Relaxed point defects in Lu2CdSe4 (Pnma)

Each is one defect in a periodic cell, named by the atoms that it adds and removes. Nearby atoms may have rearranged, and its site needn't be the most stable one. Unless it was free, the lattice is the bulk crystal's, which may come from another functional.

One Se vacancy (Cd12Lu24Se47), relaxed in r2SCAN+rVV10:
83
Lattice="0 8.0144 -6.748 13.8122 8.0144 -13.4961 0 8.0144 -26.9922" pbc="T T T"
Cd 12.529 22.037 -43.297
Se 11.434 19.997 -42.01
Lu 13.804 16.038 -40.474
Lu 13.799 20.061 -40.472
Se 12.726 18.052 -38.811
Se 9.259 20.099 -38.637
Lu 10.528 18.075 -37.126
Se 8.114 18.058 -35.723
Se 4.484 16.09 -35.603
Se 7.978 14.058 -35.465
Se 11.362 16.068 -35.29
Cd 5.557 14.055 -34.305
Lu 13.615 16.091 -33.763
Lu 10.127 14.01 -33.737
Cd 8.214 18.027 -33.168
Se 12.553 14.042 -32.32
Se 2.367 16.022 -32.186
Se 12.846 17.989 -31.962
Se 9.257 15.973 -31.883
Se 5.635 14.068 -31.744
Lu 6.863 12.034 -30.381
Lu 10.595 18.019 -30.403
Lu 3.223 14.051 -30.345
Lu 6.881 16.059 -30.332
Cd 12.491 13.98 -29.757
Se 4.493 11.987 -28.847
Se 7.997 14.031 -28.731
Se 11.46 11.926 -28.463
Se 1.096 14.105 -28.549
Se 11.425 16.07 -28.527
Se 1.218 10.046 -28.383
Cd 5.602 14.021 -27.571
Lu 3.635 10.026 -26.992
Lu 10.187 14.024 -27.014
Se 12.59 14.072 -25.601
Se 2.37 12.126 -25.449
Se 5.798 10.048 -25.254
Se 9.305 12.076 -25.16
Se 9.292 15.981 -25.151
Se 5.607 14.075 -25.014
Cd 1.317 10.067 -24.133
Lu 6.943 12.061 -23.667
Cd 12.489 14.035 -23.047
Se 8.151 10.06 -22.239
Se 4.548 12.038 -22.115
Se 4.493 8.088 -22.032
Se 8.006 14.05 -21.986
Se 11.406 11.983 -21.778
Se 1.263 9.983 -21.561
Lu 3.706 10.205 -20.28
Lu 10.18 14.037 -20.242
Lu 0.035 11.982 -20.089
Cd 8.242 10.031 -19.683
Se 12.604 13.989 -18.862
Se 12.724 10.023 -18.633
Se 2.37 11.907 -18.587
Se 5.816 10.026 -18.523
Se 9.288 12.087 -18.386
Cd 1.838 9.025 -17.703
Lu 6.921 8.036 -16.884
Lu 10.574 10.024 -16.893
Lu 6.908 12.038 -16.858
Lu 3.232 6.022 -16.812
Se 8.158 10.031 -15.48
Se 4.514 8.103 -15.379
Se 1.094 5.952 -15.105
Se 1.237 10.006 -15.059
Se 11.429 8.086 -15.007
Cd 5.616 6.097 -14.065
Lu 0.037 8.055 -13.556
Lu 3.56 10.04 -13.522
Cd 8.195 10.007 -12.922
Se 2.383 7.951 -11.989
Se 5.778 10.033 -11.79
Se 9.278 7.972 -11.632
Se 5.661 6.014 -11.519
Lu 3.223 5.95 -10.151
Lu 6.867 8.041 -10.126
Se 4.539 3.968 -8.588
Se 1.092 6.05 -8.391
Lu 0.025 3.963 -6.845
Se 2.354 4.077 -5.227
Cd 1.314 1.99 -3.956
